Relaxed structures from a DFT study of Mo((CH3)3CN)2(CH3NCH2)(N(CH3)2) adsorbed on Si-terminated Mo3Si(110)

They can include metastable forms and reference structures, such as a clean host or a free molecule. Learned potentials proposed many of the starting structures, and made any amorphous part.

A slab (C12H29Mo73N4Si36), relaxed in rev-vdW-DF2 with the first 48 atoms held:
154
Lattice="14.6733 0 0 -4.8911 13.8341 0 0 0 27.5" pbc="T T F"
Si 7.337 0 6
Si 3.261 1.153 6
Si -0.815 2.306 6
Si 9.782 3.459 6
Si 5.706 4.611 6
Si 1.63 5.764 6
Si -2.446 6.917 6
Si 8.152 8.07 6
Si 4.076 9.223 6
Si 0 10.376 6
Si -4.076 11.528 6
Si 6.522 12.681 6
Mo 0.815 0.288 6.865
Mo 9.782 0.865 6.865
Mo 7.337 2.594 6.865
Mo 1.63 3.17 6.865
Mo -0.815 4.9 6.865
Mo 8.152 5.476 6.865
Mo 5.706 7.205 6.865
Mo 0 7.782 6.865
Mo -2.446 9.511 6.865
Mo 6.521 10.087 6.865
Mo 4.076 11.817 6.865
Mo -1.63 12.393 6.865
Mo 5.299 0.576 7.729
Mo 12.635 0.576 7.729
Mo 4.484 2.882 7.729
Mo 11.82 2.882 7.729
Mo 3.668 5.188 7.729
Mo 11.005 5.188 7.729
Mo 2.853 7.493 7.729
Mo 10.19 7.493 7.729
Mo 2.038 9.799 7.729
Mo 9.375 9.799 7.729
Mo 1.223 12.105 7.729
Mo 8.559 12.105 7.729
Mo 8.152 0.288 8.594
Mo 2.446 0.865 8.594
Mo 0 2.594 8.594
Mo 8.967 3.17 8.594
Mo 6.522 4.9 8.594
Mo 0.815 5.476 8.594
Mo -1.63 7.205 8.594
Mo 7.337 7.782 8.594
Mo 4.891 9.511 8.594
Mo -0.815 10.087 8.594
Mo -3.261 11.817 8.594
Mo 5.706 12.393 8.594
Si 0.019 0.005 9.435
Si 10.592 1.152 9.422
Si 6.543 2.303 9.429
Si 2.429 3.455 9.435
Si -1.621 4.612 9.421
Si 8.958 5.762 9.422
Si 4.915 6.939 9.433
Si -3.243 9.229 9.436
Si 7.319 10.372 9.442
Si 3.263 11.52 9.449
Si -0.826 12.665 9.437
Si 0.825 8.084 9.471
Mo 4.162 1.464 10.297
Mo 12.947 1.981 10.321
Mo 10.698 3.782 10.319
Mo 4.795 4.288 10.298
Mo 2.528 6.108 10.27
Mo 11.314 6.598 10.31
Mo 9.067 8.401 10.323
Mo 9.69 11.203 10.325
Mo 7.438 13 10.312
Mo 1.54 13.486 10.33
Mo 3.188 8.926 10.372
Mo 0.883 10.661 10.359
Mo 8.592 1.766 11.148
Mo 0.387 4.018 11.142
Mo 7.756 4.058 11.148
Mo -0.426 6.331 11.142
Mo 6.952 6.354 11.146
Mo 4.504 13.272 11.14
Mo 1.22 1.727 11.158
Mo -1.22 8.643 11.18
Mo 6.132 8.657 11.17
Mo 5.298 10.95 11.186
Mo -2.046 10.953 11.165
Mo -2.841 13.264 11.166
Mo 5.774 2.118 12.03
Mo 4.173 6.651 12.016
Mo 11.341 1.42 12.105
Mo 3.197 3.736 12.098
Mo 12.305 4.347 12.111
Mo 9.709 6.03 12.108
Mo 10.675 8.966 12.112
Mo 8.085 10.643 12.119
Mo -0.122 12.948 12.117
Mo 9.043 13.578 12.107
Mo 2.614 11.2 12.152
Mo 1.508 8.301 12.278
Si 7.294 0.122 12.61
Si 1.711 5.743 12.586
Si 3.345 1.22 12.688
Si 13.782 2.279 12.695
Si 9.872 3.505 12.697
Si 5.629 4.62 12.671
Si 12.139 6.879 12.675
Si 8.247 8.096 12.693
Si 10.515 11.516 12.689
Si 6.607 12.721 12.675
Si -0.076 10.389 12.844
Si 4.125 9.146 12.89
H 0.673 12.727 14.122
C 1.74 13.075 14.195
N 2.629 11.914 14.261
Mo 2.027 9.838 14.402
N 1.327 7.804 14.523
H -0.764 8.134 14.453
H 6.556 9.931 14.593
N 0.142 10.455 14.627
H 4.158 13.362 14.574
H -0.285 6.438 14.709
H 5.802 7.344 14.704
N 3.922 9.305 14.694
H 4.668 11.666 14.69
H -1.65 12.529 14.696
H -2.531 10.021 14.811
H 3.204 6.891 14.862
C 3.858 12.356 14.924
C -0.039 7.488 14.952
H 1.748 13.698 15.112
H 1.813 5.84 15.206
C 2.192 6.88 15.267
C 6.164 9.963 15.623
C 5.453 7.6 15.717
C -1.184 12.314 15.673
C 4.923 9.052 15.765
C -2.027 9.994 15.791
C -0.736 10.839 15.756
H -0.352 13.011 15.835
H 5.957 11.006 15.889
H 4.703 6.865 16.029
H -0.129 7.609 16.049
H 3.707 12.406 16.02
H -1.838 8.949 16.056
H 2.213 7.159 16.338
H 6.958 9.604 16.295
H 6.311 7.504 16.4
H -2.719 10.411 16.537
H -1.937 12.513 16.451
H 0.967 11.271 17.047
C 4.263 9.32 17.126
C 0.064 10.637 17.053
H 0.372 9.585 17.163
H 3.91 10.361 17.186
H 3.408 8.65 17.291
H 4.985 9.159 17.942
H -0.536 10.91 17.934

A slab (C12H29Mo73N4Si36), relaxed in rev-vdW-DF2 with the first 48 atoms held:
154
Lattice="14.6733 0 0 -4.8911 13.8341 0 0 0 27.5" pbc="T T F"
Si 7.337 0 6
Si 3.261 1.153 6
Si -0.815 2.306 6
Si 9.782 3.459 6
Si 5.706 4.611 6
Si 1.63 5.764 6
Si -2.446 6.917 6
Si 8.152 8.07 6
Si 4.076 9.223 6
Si 0 10.376 6
Si -4.076 11.528 6
Si 6.522 12.681 6
Mo 0.815 0.288 6.865
Mo 9.782 0.865 6.865
Mo 7.337 2.594 6.865
Mo 1.63 3.17 6.865
Mo -0.815 4.9 6.865
Mo 8.152 5.476 6.865
Mo 5.706 7.205 6.865
Mo 0 7.782 6.865
Mo -2.446 9.511 6.865
Mo 6.521 10.087 6.865
Mo 4.076 11.817 6.865
Mo -1.63 12.393 6.865
Mo 5.299 0.576 7.729
Mo 12.635 0.576 7.729
Mo 4.484 2.882 7.729
Mo 11.82 2.882 7.729
Mo 3.668 5.188 7.729
Mo 11.005 5.188 7.729
Mo 2.853 7.493 7.729
Mo 10.19 7.493 7.729
Mo 2.038 9.799 7.729
Mo 9.375 9.799 7.729
Mo 1.223 12.105 7.729
Mo 8.559 12.105 7.729
Mo 8.152 0.288 8.594
Mo 2.446 0.865 8.594
Mo 0 2.594 8.594
Mo 8.967 3.17 8.594
Mo 6.522 4.9 8.594
Mo 0.815 5.476 8.594
Mo -1.63 7.205 8.594
Mo 7.337 7.782 8.594
Mo 4.891 9.511 8.594
Mo -0.815 10.087 8.594
Mo -3.261 11.817 8.594
Mo 5.706 12.393 8.594
Si 0.016 0.004 9.432
Si 10.582 1.147 9.431
Si 6.528 2.319 9.431
Si 2.433 3.462 9.44
Si -1.618 4.62 9.429
Si 8.95 5.761 9.436
Si 0.797 8.05 9.434
Si -3.248 9.226 9.431
Si 7.324 10.37 9.432
Si 3.276 11.534 9.441
Si -0.833 12.681 9.437
Si 4.892 6.912 9.469
Mo 4.162 1.49 10.294
Mo 12.941 1.981 10.31
Mo 10.695 3.783 10.319
Mo 4.808 4.326 10.336
Mo 11.312 6.591 10.322
Mo 9.062 8.391 10.314
Mo 3.179 8.867 10.297
Mo 0.908 10.705 10.303
Mo 9.684 11.203 10.318
Mo 7.436 13.002 10.317
Mo 1.525 13.536 10.311
Mo 2.553 6.072 10.353
Mo 0.389 4.029 11.145
Mo 7.758 4.038 11.139
Mo 5.309 10.958 11.15
Mo 1.218 1.726 11.157
Mo 8.559 1.725 11.156
Mo -0.419 6.333 11.153
Mo 6.928 6.349 11.185
Mo -1.234 8.648 11.154
Mo 6.112 8.649 11.171
Mo -2.046 10.951 11.157
Mo -2.856 13.262 11.157
Mo 4.486 13.261 11.155
Mo 1.52 8.316 12.031
Mo 11.338 1.414 12.107
Mo 5.902 2.062 12.137
Mo 3.15 3.724 12.132
Mo 12.297 4.343 12.112
Mo 9.716 6.026 12.117
Mo 10.671 8.961 12.107
Mo 8.083 10.636 12.114
Mo 2.501 11.265 12.099
Mo -0.098 12.956 12.091
Mo 9.037 13.566 12.111
Mo 4.216 6.752 12.416
Si 3.976 9.251 12.646
Si 3.347 1.206 12.682
Si 13.774 2.261 12.669
Si 9.857 3.482 12.686
Si 5.698 4.608 12.724
Si 12.149 6.89 12.689
Si 8.242 8.102 12.683
Si 0.074 10.405 12.671
Si 10.519 11.503 12.69
Si 6.601 12.705 12.69
Si 2.371 13.779 12.687
Si 1.629 5.729 12.764
C 5.962 2.627 14.291
N 5.79 4.108 14.465
N 4.21 6.655 14.542
H 6.979 2.366 14.631
H 0.798 3.534 14.604
Mo 3.615 4.808 14.601
N 1.407 5.564 14.584
H 5.862 9.021 14.587
H -0.545 4.724 14.721
H 1.583 7.657 14.821
H 5.226 2.076 14.889
H 7.833 4.351 14.948
C 0.494 4.498 15.03
H 6.717 7.534 15.003
H 3.276 9.218 14.996
H -0.067 7.013 15.057
C 1.007 6.819 15.236
C 6.841 4.659 15.328
H 6.802 5.751 15.328
C 5.964 8.247 15.362
C 4.609 7.58 15.66
H 3.294 1.083 15.895
C 3.605 8.722 15.922
N 3.345 3.797 16.03
H 0.533 4.431 16.127
H 1.648 1.695 16.174
H 1.183 6.761 16.323
H 6.347 8.727 16.276
H 6.725 4.281 16.356
H 2.72 8.373 16.466
H 4.1 9.484 16.541
C 2.63 1.54 16.644
H 5.297 2.218 17.035
H 5.464 6.014 16.961
C 4.695 6.793 16.983
C 3.211 2.878 17.135
H 3.731 6.312 17.203
H 2.51 0.837 17.483
C 4.601 2.652 17.765
H 1.263 3.607 17.829
H 4.932 7.489 17.802
H 5.017 3.605 18.125
C 2.288 3.492 18.206
H 2.662 4.479 18.518
H 4.516 1.963 18.619
H 2.253 2.837 19.09

A slab (C12H29Mo73N4Si36), relaxed in rev-vdW-DF2 with the first 48 atoms held:
154
Lattice="14.6733 0 0 -4.8911 13.8341 0 0 0 27.5" pbc="T T F"
Si 7.337 0 6
Si 3.261 1.153 6
Si -0.815 2.306 6
Si 9.782 3.459 6
Si 5.706 4.611 6
Si 1.63 5.764 6
Si -2.446 6.917 6
Si 8.152 8.07 6
Si 4.076 9.223 6
Si 0 10.376 6
Si -4.076 11.528 6
Si 6.522 12.681 6
Mo 0.815 0.288 6.865
Mo 9.782 0.865 6.865
Mo 7.337 2.594 6.865
Mo 1.63 3.17 6.865
Mo -0.815 4.9 6.865
Mo 8.152 5.476 6.865
Mo 5.706 7.205 6.865
Mo 0 7.782 6.865
Mo -2.446 9.511 6.865
Mo 6.521 10.087 6.865
Mo 4.076 11.817 6.865
Mo -1.63 12.393 6.865
Mo 5.299 0.576 7.729
Mo 12.635 0.576 7.729
Mo 4.484 2.882 7.729
Mo 11.82 2.882 7.729
Mo 3.668 5.188 7.729
Mo 11.005 5.188 7.729
Mo 2.853 7.493 7.729
Mo 10.19 7.493 7.729
Mo 2.038 9.799 7.729
Mo 9.375 9.799 7.729
Mo 1.223 12.105 7.729
Mo 8.559 12.105 7.729
Mo 8.152 0.288 8.594
Mo 2.446 0.865 8.594
Mo 0 2.594 8.594
Mo 8.967 3.17 8.594
Mo 6.522 4.9 8.594
Mo 0.815 5.476 8.594
Mo -1.63 7.205 8.594
Mo 7.337 7.782 8.594
Mo 4.891 9.511 8.594
Mo -0.815 10.087 8.594
Mo -3.261 11.817 8.594
Mo 5.706 12.393 8.594
Si 0.015 0.005 9.435
Si 10.586 1.148 9.429
Si 6.528 2.319 9.442
Si 2.423 3.468 9.435
Si -1.614 4.615 9.431
Si 8.949 5.76 9.434
Si 0.797 8.046 9.437
Si -3.25 9.227 9.431
Si 7.326 10.372 9.428
Si 3.277 11.529 9.438
Si -0.834 12.68 9.436
Si 4.885 6.913 9.464
Mo 4.156 1.495 10.299
Mo 12.946 1.984 10.316
Mo 10.696 3.782 10.322
Mo 4.801 4.342 10.322
Mo 11.31 6.588 10.315
Mo 9.06 8.39 10.316
Mo 3.18 8.862 10.298
Mo 0.907 10.697 10.304
Mo 9.684 11.205 10.318
Mo 7.436 13.004 10.318
Mo 1.532 13.518 10.305
Mo 2.53 6.067 10.386
Mo 7.763 4.033 11.141
Mo 5.317 10.965 11.143
Mo 1.228 1.736 11.156
Mo 8.572 1.725 11.151
Mo 0.395 4.037 11.169
Mo -0.431 6.333 11.152
Mo 6.925 6.341 11.184
Mo -1.236 8.646 11.152
Mo 6.123 8.655 11.162
Mo -2.048 10.95 11.154
Mo -2.859 13.259 11.155
Mo 4.492 13.262 11.155
Mo 1.52 8.32 12.046
Mo 11.341 1.413 12.108
Mo 5.818 2.015 12.07
Mo 3.181 3.779 12.149
Mo 12.297 4.347 12.11
Mo 9.705 6.021 12.11
Mo 10.667 8.964 12.109
Mo 8.082 10.639 12.113
Mo 2.503 11.261 12.094
Mo -0.098 12.937 12.078
Mo 9.043 13.569 12.109
Mo 4.289 6.766 12.366
Si 3.987 9.262 12.629
Si 3.338 1.187 12.688
Si 13.786 2.259 12.677
Si 9.861 3.478 12.691
Si 5.698 4.562 12.72
Si 12.125 6.894 12.673
Si 8.236 8.103 12.688
Si 0.073 10.4 12.675
Si 10.519 11.502 12.692
Si 6.604 12.709 12.692
Si 2.373 13.773 12.669
Si 1.547 5.755 12.852
H 5.358 2.162 14.3
H 7.156 2.548 14.274
N 4.341 6.731 14.384
H -0.524 7.176 14.415
H 1.708 2.45 14.547
N 5.861 4.228 14.542
H -0.932 4.635 14.456
Mo 3.531 4.972 14.476
N 1.632 5.527 14.623
H 5.685 9.168 14.608
C 6.173 2.8 14.721
H 7.922 4.691 14.759
H 6.81 6.066 14.971
H 3.245 9.354 15.057
C 6.944 5 15.175
C 2.409 2.277 15.364
C -0.171 7.059 15.449
H 6.66 7.942 15.442
C -0.484 4.59 15.462
H 2.335 7.919 15.549
C 5.723 8.516 15.493
H -0.025 3.597 15.58
C 0.552 5.714 15.632
C 4.485 7.616 15.585
N 3.218 3.227 15.747
H 0.472 7.918 15.685
C 3.24 8.501 15.749
H 6.234 2.522 15.787
H 2.335 1.335 15.927
H -1.047 7.102 16.115
H -1.292 4.694 16.204
H 6.968 4.82 16.264
H 5.768 9.159 16.387
C 4.614 6.737 16.846
H 3.194 8.902 16.774
H 3.769 6.037 16.94
H 5.549 6.167 16.851
C 3.953 3.024 16.995
H 4.862 3.636 17.004
H 4.219 1.964 17.138
C 1.104 5.647 17.062
H 1.631 4.699 17.239
H 1.784 6.484 17.27
H 4.603 7.375 17.743
H 3.328 3.344 17.846
H 0.271 5.71 17.779

A slab (C12H29Mo73N4Si36), relaxed in rev-vdW-DF2 with the first 48 atoms held:
154
Lattice="14.6733 0 0 -4.8911 13.8341 0 0 0 27.5" pbc="T T F"
Si 7.337 0 6
Si 3.261 1.153 6
Si -0.815 2.306 6
Si 9.782 3.459 6
Si 5.706 4.611 6
Si 1.63 5.764 6
Si -2.446 6.917 6
Si 8.152 8.07 6
Si 4.076 9.223 6
Si 0 10.376 6
Si -4.076 11.528 6
Si 6.522 12.681 6
Mo 0.815 0.288 6.865
Mo 9.782 0.865 6.865
Mo 7.337 2.594 6.865
Mo 1.63 3.17 6.865
Mo -0.815 4.9 6.865
Mo 8.152 5.476 6.865
Mo 5.706 7.205 6.865
Mo 0 7.782 6.865
Mo -2.446 9.511 6.865
Mo 6.521 10.087 6.865
Mo 4.076 11.817 6.865
Mo -1.63 12.393 6.865
Mo 5.299 0.576 7.729
Mo 12.635 0.576 7.729
Mo 4.484 2.882 7.729
Mo 11.82 2.882 7.729
Mo 3.668 5.188 7.729
Mo 11.005 5.188 7.729
Mo 2.853 7.493 7.729
Mo 10.19 7.493 7.729
Mo 2.038 9.799 7.729
Mo 9.375 9.799 7.729
Mo 1.223 12.105 7.729
Mo 8.559 12.105 7.729
Mo 8.152 0.288 8.594
Mo 2.446 0.865 8.594
Mo 0 2.594 8.594
Mo 8.967 3.17 8.594
Mo 6.522 4.9 8.594
Mo 0.815 5.476 8.594
Mo -1.63 7.205 8.594
Mo 7.337 7.782 8.594
Mo 4.891 9.511 8.594
Mo -0.815 10.087 8.594
Mo -3.261 11.817 8.594
Mo 5.706 12.393 8.594
Si 0.016 0.003 9.434
Si 10.582 1.151 9.425
Si 6.532 2.318 9.437
Si 2.413 3.466 9.438
Si -1.62 4.614 9.428
Si 8.947 5.759 9.429
Si 0.803 8.044 9.429
Si -3.248 9.233 9.438
Si 7.33 10.369 9.43
Si 3.264 11.522 9.447
Si -0.835 12.671 9.441
Si 4.887 6.909 9.466
Mo 4.165 1.48 10.305
Mo 12.938 1.983 10.309
Mo 10.691 3.784 10.32
Mo 4.779 4.328 10.302
Mo 11.303 6.594 10.306
Mo 9.059 8.393 10.32
Mo 3.223 8.854 10.304
Mo 0.892 10.663 10.322
Mo 9.691 11.203 10.324
Mo 7.441 13.003 10.316
Mo 1.532 13.512 10.295
Mo 2.52 6.088 10.395
Mo 7.755 4.036 11.147
Mo -0.43 6.327 11.145
Mo -1.231 8.641 11.142
Mo 5.327 10.972 11.126
Mo 4.493 13.272 11.144
Mo 1.214 1.718 11.157
Mo 8.566 1.734 11.156
Mo 0.379 4.02 11.157
Mo 6.927 6.342 11.171
Mo 6.12 8.65 11.176
Mo -2.026 10.938 11.181
Mo -2.856 13.247 11.16
Mo 2.517 11.312 12.021
Mo 11.33 1.417 12.107
Mo 5.759 2.039 12.097
Mo 3.151 3.716 12.052
Mo 12.291 4.351 12.106
Mo 9.715 6.031 12.114
Mo 1.585 8.281 12.102
Mo 10.665 8.964 12.12
Mo 8.083 10.642 12.114
Mo -0.079 12.913 12.075
Mo 9.038 13.562 12.111
Mo 4.305 6.667 12.413
Si 5.656 4.535 12.641
Si 3.34 1.172 12.675
Si 13.759 2.256 12.671
Si 9.855 3.492 12.694
Si 12.137 6.907 12.657
Si 8.239 8.097 12.691
Si 4.054 9.297 12.706
Si 10.522 11.498 12.697
Si 6.593 12.716 12.683
Si 2.349 13.828 12.663
Si 0.075 10.345 12.834
Si 1.506 5.707 12.855
H 2.442 11.069 14.335
N 4.214 6.777 14.366
Mo 2.407 7.757 14.41
H 4.112 11.798 14.387
H 0.407 3.514 14.525
H -1.277 5.409 14.515
N 4.038 9.664 14.51
N 1.395 6.042 14.589
H 6.738 5.585 14.656
H -0.922 9.041 14.706
C -0.049 9.723 14.717
H 6.009 10.438 14.683
C 3.463 10.99 14.774
H 5.861 8.677 14.902
H 4.815 4.032 15.038
C 5.378 9.634 15.113
N 1.137 9.064 15.257
H -0.324 10.593 15.346
C 0.688 3.848 15.534
C -0.888 5.782 15.476
C 6.366 6.133 15.534
H -0.994 6.878 15.483
H 6.809 7.138 15.508
H 3.245 4.674 15.552
C 0.583 5.377 15.644
C 4.831 6.161 15.583
H 1.704 3.484 15.74
C 4.323 4.717 15.742
H 3.335 11.152 15.858
H 5.316 9.802 16.201
H 0.002 3.373 16.254
H -1.507 5.359 16.282
H 6.743 5.62 16.433
C 1.375 9.443 16.647
H 4.528 4.356 16.762
C 4.411 6.957 16.834
H 4.822 7.971 16.829
H 1.375 10.542 16.767
H 3.318 7.017 16.923
H 2.343 9.059 17.006
C 1.03 5.794 17.051
H 0.991 6.885 17.172
H 2.043 5.439 17.277
H 0.584 9.045 17.311
H 4.782 6.447 17.736
H 0.349 5.351 17.793
